Relaxed surfaces of KTe4Zr6C4 (P2/m)

Miller indices refer to the conventional cell with roughly a = 5.9 Å, b = 3.4 Å, c = 15.2 Å, beta = 97.5°. A slab's termination, or an adsorbate's site, needn't be the most stable one. Unless it was free, the lattice is the bulk crystal's, which may come from another functional.

A (121) slab (28 C, 7 K, 28 Te and 42 Zr atoms), relaxed in r2SCAN+rVV10 with the first 52 atoms held:
105
Lattice="12.5661 0 0 4.9579 15.0118 0 0 0 30.2451" pbc="T T F"
Zr 8.287 5.287 12.443
Te 2.98 3.135 12.477
C 13.605 6.469 12.551
Zr 6.354 7.878 12.626
C 11.669 9.286 12.7
Zr 4.42 10.468 12.808
Te 9.728 12.621 12.774
Te 6.336 3.284 13.314
Zr 11.67 5.415 13.276
C 4.422 6.595 13.384
K 0.978 0.496 13.458
Zr 9.74 8.001 13.458
C 15.057 9.408 13.532
Zr 7.81 10.588 13.64
Te 13.143 12.719 13.601
Te 9.752 3.382 14.142
Zr 2.493 5.535 14.108
C 7.811 6.717 14.216
Zr 13.126 8.125 14.29
C 5.874 9.534 14.365
Te 16.5 12.868 14.439
Zr 11.192 10.716 14.472
Zr 5.876 5.662 14.941
Te 13.108 3.531 14.979
C 11.194 6.842 15.048
K 7.75 0.743 15.123
Zr 3.946 8.249 15.123
C 9.263 9.656 15.197
Zr 14.581 10.836 15.304
Te 7.349 12.967 15.266
Te 3.958 3.63 15.806
Zr 9.265 5.783 15.773
C 14.583 6.965 15.88
Zr 7.331 8.373 15.955
C 12.646 9.781 16.03
Zr 5.398 10.964 16.137
Te 10.705 13.116 16.103
Te 7.314 3.779 16.644
Zr 12.648 5.91 16.605
C 5.4 7.09 16.713
K 1.955 0.991 16.787
Zr 10.717 8.497 16.787
C 3.469 9.904 16.861
Te 14.121 13.215 16.931
Zr 8.787 11.084 16.969
Zr 3.471 6.03 17.437
Te 10.729 3.878 17.471
C 8.789 7.212 17.545
Zr 14.103 8.621 17.62
C 6.852 10.029 17.694
Zr 12.17 11.211 17.802
Te 4.911 13.364 17.768
Te 14.617 9.419 6.865
Te 5.704 10.222 7.69
Te 9.223 9.426 8.364
K 5.232 13.509 8.468
Zr 12.692 9.538 8.832
Zr 3.395 9.687 9.478
C 10.817 8.591 9.667
Te 12.011 12.064 9.761
Zr 6.682 9.889 10.279
Zr 8.861 7.445 10.441
C 14.035 8.866 10.397
Te 15.567 12.188 10.7
C 6.905 6.221 11.133
C 4.81 9.005 11.097
Te 13.014 3.258 11.171
Zr 12.131 7.636 11.215
Zr 10.213 10.239 11.195
K 6.535 0.117 11.263
Te 6.479 12.342 11.555
Zr 5.072 5.212 11.739
C 10.193 6.399 11.838
C 8.301 9.092 11.856
Zr 2.861 7.82 12.002
Zr 13.604 10.426 11.986
Zr 6.856 6.114 18.279
Zr 4.897 8.725 18.331
C 12.176 7.333 18.389
C 10.286 10.121 18.388
Zr 15.502 11.334 18.443
Te 1.524 4.017 18.504
K 8.896 1.568 19.091
Zr 10.191 6.208 19.104
Zr 8.409 8.893 19.07
C 2.96 7.534 19.207
C 13.622 10.255 19.227
Te 4.843 4.258 19.53
Zr 6.073 11.312 19.475
Zr 11.705 8.993 19.831
Zr 13.592 6.421 19.875
C 6.346 7.592 19.884
C 4.254 10.371 19.879
Te 8.24 4.624 20.603
Zr 14.994 9.229 20.585
Zr 4.528 6.739 20.727
C 9.888 7.781 20.757
Te 11.818 4.574 21.395
Zr 7.672 7.29 21.52
C 12.961 8.038 21.45
Te 7.805 10.425 21.588
K 2.623 3.691 22.186
Zr 11.204 7.125 22.228
Te 14.611 7.294 22.747
Te 5.635 6.576 23.363

A (100) slab (16 C, 4 K, 16 Te and 24 Zr atoms), relaxed in r2SCAN+rVV10 with the first 24 atoms held:
60
Lattice="7.0102 0 0 0 14.968 0 0 0 27.5309" pbc="T T F"
C 1.753 9.361 11.596
C 5.258 9.361 11.596
Zr 1.753 5.476 12.088
Zr 5.258 5.476 12.088
Zr 0 10.63 12.447
Zr 3.505 10.63 12.447
C 0 6.747 12.94
C 3.505 6.747 12.94
Te 1.753 12.851 13.161
Te 5.258 12.851 13.161
K 0 0.761 13.765
K 3.505 0.761 13.765
Zr 1.753 8.245 13.765
Zr 5.258 8.245 13.765
Te 1.753 3.64 14.37
Te 5.258 3.64 14.37
C 0 9.744 14.591
C 3.505 9.744 14.591
Zr 0 5.861 15.084
Zr 3.505 5.861 15.084
Zr 1.753 11.015 15.443
Zr 5.258 11.015 15.443
C 1.753 7.13 15.935
C 5.258 7.13 15.935
Te 1.754 5.22 6.736
Te 5.258 3.882 7.21
Zr 1.752 7.726 8.134
K 5.264 0.816 8.897
C 0.177 8.997 8.883
C 3.327 8.997 8.883
Zr 3.587 5.188 9.1
Zr 6.928 5.189 9.099
Zr 5.257 10.064 9.389
Zr 1.753 10.343 9.609
Te 3.603 12.522 9.783
Te 6.912 12.52 9.781
C 5.258 6.29 10.043
C 1.753 6.45 9.993
Zr 0.006 7.875 10.87
Zr 3.499 7.875 10.87
Te 0.017 3.194 11.053
Te 3.487 3.194 11.054
Te 3.522 13.297 16.477
Te 6.992 13.297 16.477
Zr 3.511 8.616 16.661
Zr 7.004 8.616 16.661
C 5.258 10.041 17.538
C 1.753 10.201 17.488
Te 0.098 3.969 17.748
Te 3.407 3.971 17.75
Zr 5.258 6.147 17.922
Zr 1.752 6.427 18.142
Zr 0.082 11.302 18.431
Zr 3.423 11.302 18.432
K 1.759 0.707 18.634
C 3.683 7.494 18.648
C 6.832 7.494 18.648
Zr 5.258 8.765 19.397
Te 1.753 12.609 20.321
Te 5.259 11.271 20.795

A (122) slab (28 C, 7 K, 28 Te and 42 Zr atoms), relaxed in r2SCAN+rVV10 with the first 43 atoms held:
105
Lattice="12.5661 0 0 -0.8363 15.3501 0 0 0 28.5056" pbc="T T F"
C 4.897 9.083 12.14
Zr 10.214 10.27 12.119
K 0 0 12.219
Zr -0.418 7.675 12.219
Zr 1.515 5.08 12.319
C 6.833 6.267 12.297
Te 8.774 2.944 12.586
Te 6.371 12.594 12.664
Zr 1.038 10.48 12.933
Zr 2.968 7.888 13.033
C 8.285 9.295 12.954
Zr 4.898 5.297 13.133
C 10.216 6.482 13.112
Te 12.131 3.183 13.402
Te 9.728 12.833 13.48
Zr 4.42 10.697 13.747
K 6.772 0.427 13.847
Zr 6.354 8.102 13.847
C 11.669 9.51 13.768
Zr 8.287 5.507 13.947
C 1.039 6.694 13.925
Te 2.98 3.371 14.214
Te 0.577 13.021 14.292
C 2.491 9.722 14.582
Zr 7.81 10.907 14.561
C 4.422 6.909 14.74
Zr 9.74 8.315 14.661
Zr 11.67 5.724 14.761
Te 6.336 3.61 15.03
Te 3.933 13.26 15.108
C 5.874 9.937 15.396
Zr 11.192 11.124 15.375
K 0.978 0.854 15.475
Zr 0.56 8.529 15.475
Zr 2.493 5.934 15.575
C 7.811 7.12 15.553
Te 9.752 3.798 15.842
Te 7.349 13.448 15.92
C 9.263 10.149 16.21
Zr 2.015 11.333 16.189
Zr 3.946 8.742 16.289
Zr 5.876 6.151 16.389
C 11.194 7.336 16.368
Te 11.041 8.898 7.063
Te 11.198 4.543 7.248
K 11.213 12.403 7.337
Te 2.267 9.334 7.925
Te 5.833 9.239 8.62
C 2.377 5.343 8.688
Zr 0.704 4.271 9.073
Zr 9.132 9.433 9.07
Zr 10.961 6.689 9.19
C 5.796 5.53 9.498
Zr 0.018 9.581 9.72
Te 8.578 12.027 9.802
Zr 3.977 4.532 9.864
Zr 1.968 6.993 9.918
K 5.381 14.424 9.913
C 7.395 8.527 9.965
C 9.356 5.747 10.171
Te 2.022 2.269 10.513
Zr 3.42 9.831 10.542
Zr 7.377 4.746 10.599
C 10.627 8.66 10.555
C 0.026 5.823 10.657
Zr 5.474 7.227 10.729
Te -0.391 12.107 10.711
Te 5.635 2.495 11.267
C 1.493 8.896 11.357
Zr 6.818 10.122 11.408
C 3.439 6.066 11.505
Zr 8.748 7.487 11.504
Zr 10.662 4.878 11.642
Te 3.046 12.35 11.615
Te 0.506 4.031 16.818
Zr 5.375 11.561 16.839
Zr 7.321 8.93 16.989
C 0.082 10.343 17.017
C 2.057 7.523 17.143
Zr 9.282 6.299 17.192
Te 10.548 13.842 17.196
K 8.744 1.108 17.767
Te 3.885 4.27 17.784
C 3.489 10.565 17.796
Zr 0.081 6.525 17.936
C 5.444 7.775 17.928
Zr 10.537 9.129 17.854
Zr 8.778 11.681 17.915
Te 1.563 14.08 17.978
C 6.703 10.683 18.433
C 8.625 7.919 18.466
Te 7.356 4.468 18.592
Zr 1.596 9.403 18.564
Zr -0.406 11.839 18.672
Zr 3.51 6.805 18.787
C 10.313 10.865 19.044
Zr 5.013 9.555 19.234
Zr 2.944 12.131 19.32
Zr 7.034 7.05 19.462
Te 10.755 5.692 19.819
C 1.301 11.096 19.833
Te 6.069 12.296 19.779
K 1.141 3.742 20.336
Te 1.324 7.299 20.574
Te 5.057 7.711 21.451

A (110) slab (16 C, 4 K, 16 Te and 24 Zr atoms), relaxed in r2SCAN+rVV10 with the first 22 atoms held:
60
Lattice="6.9779 0 0 -1.6333 14.8786 0 0 0 27.1178" pbc="T T F"
K 3.584 14.685 11.471
C 1.781 5.836 11.887
C 5.272 5.834 11.888
Zr 1.779 9.744 12.136
Zr 5.271 9.74 12.137
Te 0.042 2.489 12.692
Te 3.505 2.514 12.678
Zr 0.031 7.149 12.983
Zr 3.52 7.149 12.983
Te 0.02 11.81 13.275
Te 3.536 11.785 13.288
Zr 1.769 4.558 13.829
Zr 5.261 4.555 13.831
C 1.768 8.464 14.078
C 5.26 8.463 14.08
K 1.823 14.492 14.495
C 0.02 5.643 14.911
C 3.512 5.641 14.913
Zr 3.511 9.547 15.162
Zr 0.019 9.551 15.16
Te 1.744 2.321 15.702
Te 5.259 2.296 15.716
Zr 1.779 6.33 7.761
Zr 5.271 6.316 7.767
C 5.272 8.439 8.16
C 1.777 8.451 8.171
Te 1.786 3.265 8.671
K 0.009 14.759 8.655
Te 5.275 3.12 8.778
Zr 0.034 9.531 8.878
Zr 3.526 9.522 8.876
C 0.034 6.183 9.098
C 3.527 6.187 9.095
Te 5.255 11.849 9.606
Te 1.792 11.852 9.608
Zr 1.777 7.358 10.319
Zr 5.272 7.356 10.319
Zr 0.033 4.722 10.764
Zr 3.53 4.73 10.753
C 0.035 8.709 11.078
C 3.525 8.707 11.079
Zr 1.767 6.954 15.884
Zr 5.254 6.962 15.866
Te 5.254 11.596 16.64
Te 1.766 11.597 16.658
Zr 3.527 4.348 16.773
Zr 0.003 4.351 16.774
C 0.029 8.241 17.035
C 3.498 8.222 17.035
C 5.28 5.603 17.648
C 1.73 5.549 17.738
Zr 1.753 9.269 18.119
Zr 5.259 9.268 18.115
Zr 0.002 6.598 18.7
Zr 3.519 6.572 18.68
K 1.648 1.106 18.983
Te -0.342 3.825 19.946
Te 3.819 3.794 19.885
Te 0.003 9.155 20.442
Te 3.497 8.77 20.479

A (211) slab (20 C, 5 K, 20 Te and 30 Zr atoms), relaxed in r2SCAN+rVV10 with the first 41 atoms held:
75
Lattice="9.2492 0 0 1.4244 15.3068 0 0 0 30.026" pbc="T T F"
Te 7.293 2.595 12.216
Zr 4.009 7.376 12.249
Te 9.973 12.156 12.281
Zr 5.991 9.928 12.493
C 9.291 5.849 12.654
C 2.024 8.622 12.954
Zr 5.32 4.55 13.112
Te 1.36 2.288 13.342
Zr 7.305 7.098 13.358
Te 4 11.908 13.374
K 8.017 14.751 13.358
Zr 9.29 9.646 13.604
C 3.336 5.574 13.762
C 5.319 8.347 14.061
Zr 8.618 4.268 14.222
Te 4.636 2.04 14.434
Zr 1.352 6.82 14.467
Te 7.317 11.601 14.5
Zr 3.335 9.373 14.711
C 6.634 5.294 14.872
C 8.617 8.067 15.172
Zr 2.663 3.994 15.33
Te 7.953 1.733 15.56
Zr 4.648 6.543 15.576
Te 1.344 11.352 15.592
K 5.36 14.196 15.576
Zr 6.633 9.091 15.822
C 0.679 5.018 15.98
C 2.662 7.791 16.279
Zr 5.962 3.712 16.44
Te 1.98 1.484 16.652
Zr 7.945 6.265 16.685
Te 4.66 11.045 16.718
Zr 9.927 8.817 16.929
C 3.978 4.738 17.09
C 5.96 7.511 17.39
Zr 9.256 3.439 17.548
Te 5.296 1.177 17.778
Zr 1.992 5.987 17.794
Te 7.936 10.797 17.81
K 2.704 13.64 17.794
Te 3.54 5.86 7.025
K 3.192 2.524 7.377
Te 7.224 6.186 8.097
Zr 1.352 5.841 8.872
Te 0.534 3.254 9.508
Te 1.395 11.644 9.539
C 8.728 6.795 9.596
Zr 4.526 5.584 9.758
Zr 6.697 7.951 10.347
C 2.589 6.361 10.532
Te 4.121 3.008 10.689
Zr 7.938 5.056 10.948
C 4.766 9.128 10.96
K 2.668 14.877 11.149
Zr 9.854 7.575 11.352
C 5.986 6.178 11.521
Zr 2.91 10.175 11.462
C 7.931 8.821 11.943
Zr 2.045 4.741 12.045
Zr 3.97 8.618 18.003
C 7.352 4.565 18.111
Zr 3.192 3.184 18.508
Zr 5.384 5.791 18.647
C 9.274 7.194 18.587
C 1.302 4.21 19.045
Zr 7.262 8.289 19.117
Te 1.899 10.382 19.31
C 3.457 6.991 19.461
Zr 8.49 5.446 19.737
Zr 1.612 7.811 20.239
C 6.56 6.566 20.349
Te 5.443 9.977 20.589
Zr 4.722 7.382 21.194
Te 2.296 7.033 22.813

A (212) slab (20 C, 5 K, 20 Te and 30 Zr atoms), relaxed in r2SCAN+rVV10 with the first 34 atoms held:
75
Lattice="9.2492 0 0 4.081 16.0165 0 0 0 28.595" pbc="T T F"
Te 6.673 3.676 12.02
Zr 10.633 5.947 12.105
Zr 11.305 11.36 12.237
Te 6.037 13.595 12.336
C 7.338 10.002 12.513
Zr 3.369 8.437 12.701
C 8.649 6.871 12.89
Te 9.95 3.278 13.067
Zr 4.682 5.514 13.166
Zr 5.354 10.927 13.298
Te 9.314 13.198 13.383
C 10.632 9.576 13.571
K 0 0 13.761
Zr 6.665 8.008 13.761
C 2.698 6.44 13.952
Te 4.017 2.819 14.139
Zr 7.976 5.09 14.224
Zr 8.648 10.502 14.357
Te 3.381 12.738 14.456
C 4.681 9.145 14.632
Zr 9.961 7.58 14.821
C 5.993 6.014 15.01
Te 7.293 2.421 15.187
Zr 2.026 4.657 15.285
Zr 2.697 10.069 15.418
Te 6.657 12.341 15.503
C 7.975 8.719 15.691
Zr 4.009 7.151 15.881
K 10.674 15.159 15.881
C 9.291 5.583 16.071
Te 1.36 1.961 16.259
Zr 5.32 4.233 16.344
Zr 5.991 9.645 16.477
Te 9.973 11.881 16.575
Te 2.844 7.885 7.396
Te 12.133 12.368 8.274
K 6.137 3.835 8.385
Te 6.576 7.545 8.385
Zr 9.884 7.202 9.091
Te 9.247 4.59 9.557
Zr 11.747 9.84 9.696
C 6.585 11.171 9.779
C 8.05 8.021 9.94
Zr 3.971 6.878 10.014
Zr 4.869 12.154 10.195
Te 3.445 4.241 10.645
Zr 6.117 9.288 10.717
C 10.053 10.685 10.655
C 2.007 7.727 10.79
Zr 7.323 6.295 11.151
Zr 8.082 11.683 11.167
C 4.004 10.433 11.399
Zr 9.306 8.83 11.73
K 4.182 0.323 11.828
C 5.325 7.292 11.822
C 11.313 8.295 16.768
Zr 7.331 6.764 16.853
C 3.366 5.17 17.169
Zr 8.554 3.899 17.426
Zr 9.32 9.293 17.454
C 5.366 7.858 17.79
C 6.587 4.917 17.92
Zr 10.515 6.289 17.872
Te 3.918 11.32 17.931
Zr 2.521 3.423 18.347
K 6.068 14.13 18.346
C 8.568 7.556 18.637
Zr 3.396 8.714 18.589
C 10.057 4.407 18.809
Zr 4.892 5.741 18.876
Te 7.427 10.981 19.027
Zr 6.745 8.386 19.495
Te 4.684 2.983 19.999
Te 10.037 8.026 20.188
Te 4.555 7.625 21.179

A (112) slab (16 C, 4 K, 16 Te and 24 Zr atoms), relaxed in r2SCAN+rVV10 with the first 25 atoms held:
60
Lattice="6.9779 0 0 1.888 16.4201 0 0 0 27.7651" pbc="T T F"
Te 3.601 14.348 11.763
Te 7.063 14.376 11.759
Zr 3.565 6.132 12.344
Zr 7.051 6.136 12.344
Zr 1.824 8.857 12.512
Zr 5.313 8.857 12.512
Zr 3.575 11.578 12.68
Zr 7.061 11.582 12.68
Te 3.563 3.338 13.265
Te 7.026 3.366 13.261
C 5.302 6.746 13.75
C 1.816 6.744 13.75
K 0 0 13.883
C 3.564 9.674 14.015
C 7.05 9.676 14.015
Te 1.84 13.054 14.504
Te 5.302 13.082 14.5
Zr 1.805 4.838 15.085
Zr 5.291 4.842 15.085
Zr 3.553 7.563 15.253
Zr 7.042 7.563 15.253
Zr 1.815 10.284 15.421
Zr 5.301 10.288 15.421
Te 1.803 2.044 16.006
Te 5.265 2.072 16.002
K 3.577 5.223 7.012
Te 7.055 7.431 7.382
Te 3.566 8.55 7.601
C 3.575 12.017 9.012
C 7.067 11.997 8.976
Zr 1.806 7.353 9.681
Zr 5.329 7.357 9.68
Zr 7.064 10.129 9.924
Zr 1.823 12.759 9.908
Zr 5.329 12.752 9.911
Zr 3.57 10.129 9.97
Te 1.824 4.652 10.275
Te 5.295 4.657 10.274
K 3.4 0.929 10.909
C 7.056 7.967 11.039
C 3.567 7.984 11.073
C 1.798 10.92 11.296
C 5.348 10.916 11.293
C 3.548 5.507 16.462
C 7.038 5.504 16.46
C 1.812 8.444 16.695
C 5.296 8.444 16.694
K 5.436 15.399 17.036
Te 3.563 11.752 17.49
Te 7.054 11.756 17.49
Zr 1.801 6.3 17.828
Zr 5.297 6.299 17.828
Zr 3.544 3.667 17.855
Zr 7.036 3.66 17.854
Zr 3.555 9.076 18.085
Zr 7.042 9.077 18.082
C 1.798 4.416 18.768
C 5.291 4.414 18.766
Te 1.809 8.093 20.216
Te 5.3 8.095 20.217

A (011) slab (16 C, 4 K, 16 Te and 24 Zr atoms), relaxed in r2SCAN+rVV10 with the first 21 atoms held:
60
Lattice="6.0337 0 0 -1.8889 15.2564 0 0 0 28.7711" pbc="T T F"
C 1.067 8.166 12.141
Zr 3.076 9.291 12.407
Te 2.085 1.876 12.457
Zr 4.082 3.956 12.948
Te -0.926 11.344 12.891
C 0.064 5.075 13.212
Zr 2.072 6.42 13.53
C 4.081 7.765 13.847
Zr 0.062 8.884 14.112
Te 5.071 1.497 14.168
Te 2.06 10.965 14.603
Zr 1.069 3.55 14.653
C 3.078 4.674 14.918
Zr 5.089 6.018 15.236
K 4.145 13.646 15.236
C 1.067 7.361 15.553
Zr 3.076 8.485 15.818
Te 2.085 1.07 15.868
Te -0.926 10.539 16.303
Zr 4.082 3.151 16.36
C 0.064 4.27 16.624
Te 1.23 11.356 6.659
Zr 1.383 5.398 7.941
K 2.179 14.352 8.038
Te -1.023 11.709 8.313
Te 2.141 2.813 8.371
C 3.145 6.282 8.423
Zr 5.074 7.539 8.769
Zr 2.639 9.95 8.844
C 0.934 8.752 9.035
Zr 4.093 4.69 9.642
C 0.074 5.84 9.805
Zr 2.072 7.202 10.294
C 4.052 8.543 10.441
Te 5.132 2.216 10.539
Zr -0.015 9.723 10.739
Te 2.103 11.86 10.79
K -1.013 14.195 11.063
Zr 1.064 4.275 11.259
C 3.093 5.429 11.534
Zr 5.104 6.794 11.908
Zr 2.056 5.642 16.852
C 4.067 7.005 17.225
Zr 0.062 8.155 17.514
Te 5.06 0.642 17.926
Zr 1.148 2.71 18.016
Te 2.044 10.199 18.194
C 3.107 3.908 18.313
Zr 5.089 5.234 18.466
C 1.05 6.585 18.964
Zr 3.061 7.734 19.12
C 0.179 3.694 19.716
Zr 4.5 2.489 19.89
Zr 2.083 4.874 19.998
C 4.007 6.144 20.342
Te -0.99 9.592 20.347
K 2.702 13.323 20.264
Te 2.108 0.864 20.521
Zr -0.264 7.018 20.829
Te 5.801 1 22.035

A (011) slab (24 C, 6 K, 24 Te and 36 Zr atoms), relaxed in r2SCAN+rVV10 with the first 21 atoms held:
90
Lattice="6.0337 0 0 -1.8889 15.2564 0 0 0 35.5937" pbc="T T F"
C 1.067 7.361 15.553
Zr 3.076 8.485 15.818
Te 2.085 1.07 15.868
Te -0.926 10.539 16.303
Zr 4.082 3.151 16.36
C 0.064 4.27 16.624
Zr 2.072 5.615 16.941
C 4.081 6.96 17.259
Zr 0.062 8.079 17.523
Te 5.071 0.691 17.58
Te 2.06 10.16 18.014
Zr 1.069 2.745 18.064
C 3.078 3.869 18.33
Zr 5.089 5.212 18.647
K 4.145 12.841 18.647
C 1.067 6.556 18.964
Zr 3.076 7.68 19.229
Te 2.085 0.265 19.28
Te -0.926 9.733 19.714
Zr 4.082 2.346 19.771
C 0.064 3.465 20.035
Te 1.224 11.155 6.584
K 2.24 14.139 7.857
Zr 1.376 5.43 7.985
Te -1.012 11.61 8.232
Te 2.137 2.836 8.365
C 3.141 6.3 8.478
Zr 5.068 7.534 8.823
Zr 2.647 9.901 8.869
C 0.934 8.728 9.088
Zr 4.084 4.689 9.677
C 0.064 5.841 9.856
Zr 2.072 7.199 10.363
Te 5.138 2.202 10.524
C 4.043 8.549 10.494
Te 2.09 11.886 10.732
Zr -0.012 9.721 10.767
K -0.942 14.218 10.872
Zr 1.056 4.277 11.269
C 3.086 5.411 11.582
Zr 5.093 6.788 11.949
C 1.05 8.183 12.237
Te 2.089 1.846 12.407
Zr 3.069 9.335 12.457
Te -0.949 11.438 12.793
Zr 4.078 3.882 12.962
C 0.074 5.039 13.232
Zr 2.071 6.404 13.568
C 4.071 7.776 13.883
Te 5.081 1.463 14.141
Zr 0.069 8.922 14.133
Zr 1.061 3.528 14.631
Te 2.059 10.993 14.595
C 3.086 4.655 14.919
K 4.141 13.676 15.064
Zr 5.087 6.014 15.22
Zr 2.074 4.815 20.362
C 4.075 6.178 20.656
Zr 0.066 7.3 20.949
Te 3.206 15.109 21.036
Te 2.046 9.401 21.375
Zr 1.071 1.905 21.452
C 3.094 3.064 21.711
Zr 5.089 4.437 22.014
C 1.057 5.802 22.343
Zr 3.082 6.973 22.598
K 3.761 12.065 22.581
Te 0.246 14.609 22.877
Zr 4.08 1.515 23.142
Te -0.933 9.002 23.17
C 0.082 2.661 23.373
Zr 2.075 4.073 23.626
C 4.073 5.447 23.984
Zr 0.067 6.587 24.302
Zr 1.107 1.186 24.79
Te 2.04 8.675 24.961
C 3.1 2.346 25.072
Te 3.276 14.218 25.058
Zr 5.088 3.679 25.24
C 1.042 5.054 25.723
Zr 3.067 6.209 25.866
C 0.135 2.14 26.554
Zr 4.383 0.982 26.731
Zr 2.123 3.358 26.77
K 0.377 12.781 26.811
C 4.015 4.626 27.077
Te -0.973 8.045 27.08
Zr -0.255 5.483 27.587
Te 1.694 0.788 28.092
Te 2.265 14.876 29.199

A (113) slab (20 C, 5 K, 20 Te and 30 Zr atoms), relaxed in r2SCAN+rVV10 with the first 41 atoms held:
75
Lattice="6.9779 0 0 -3.3292 17.9248 0 0 0 30.8236" pbc="T T F"
Zr 1.834 7.997 12.319
Zr 5.326 7.993 12.319
Te 1.809 5.12 12.802
Te 5.324 5.091 12.801
K 1.761 1.698 12.901
Zr 0.096 10.66 12.901
Zr 3.585 10.66 12.901
Te -1.617 16.201 13
Te 1.846 16.23 13.001
Zr -1.642 13.323 13.483
Zr 1.844 13.327 13.484
C 0.085 8.385 13.801
C 3.577 8.383 13.802
C -1.654 11.238 14.511
C 1.833 11.24 14.511
Zr 0.073 6.299 14.83
Zr 3.565 6.296 14.829
Te 0.048 3.422 15.313
Te 3.563 3.393 15.312
K 0 0 15.412
Zr -1.665 8.962 15.412
Zr 1.824 8.962 15.412
Te 0.085 14.532 15.512
Te 3.601 14.503 15.511
Zr 0.083 11.629 15.994
Zr 3.575 11.625 15.994
C 1.816 6.685 16.312
C 5.302 6.687 16.312
C 0.072 9.542 17.022
C 3.564 9.54 17.022
Zr 1.805 4.598 17.34
Zr 5.291 4.602 17.34
Te 1.803 1.695 17.822
Te 5.265 1.724 17.823
Zr 0.064 7.265 17.922
Zr 3.553 7.265 17.922
K 1.888 16.227 17.922
Te -1.675 12.834 18.022
Te 1.84 12.805 18.022
Zr -1.677 9.931 18.505
Zr 1.815 9.927 18.504
K 5.295 8.06 6.871
Te 1.841 9.985 7.579
Te -1.651 11.172 8
K 5.308 4.024 9.768
Zr 0.108 9.639 9.864
Zr 3.57 9.639 9.867
C -1.642 14.342 9.921
C 1.849 14.321 9.877
Te 0.094 6.886 10.018
Te 3.566 6.886 10.021
Zr 1.845 12.327 10.536
Zr -1.646 12.326 10.586
Zr 0.115 14.921 10.918
Zr 3.58 14.921 10.922
C -1.649 10.03 11.335
C 1.839 10.02 11.294
C 0.131 12.891 12.009
C 3.558 12.891 12.011
C 0.06 5.048 18.806
C 3.548 5.048 18.806
C 1.81 7.905 19.481
C 5.298 7.905 19.48
Zr 0.062 3.008 19.904
Zr 3.54 3.009 19.908
Zr 1.803 5.62 20.278
Zr 5.294 5.616 20.278
Te 0.071 11.062 20.761
Te 3.563 11.061 20.761
C 1.8 3.612 20.919
C 5.29 3.605 20.91
Zr 0.064 8.329 20.946
Zr 3.555 8.327 20.947
Te 1.809 7.021 22.906
Te 5.298 7.027 22.909
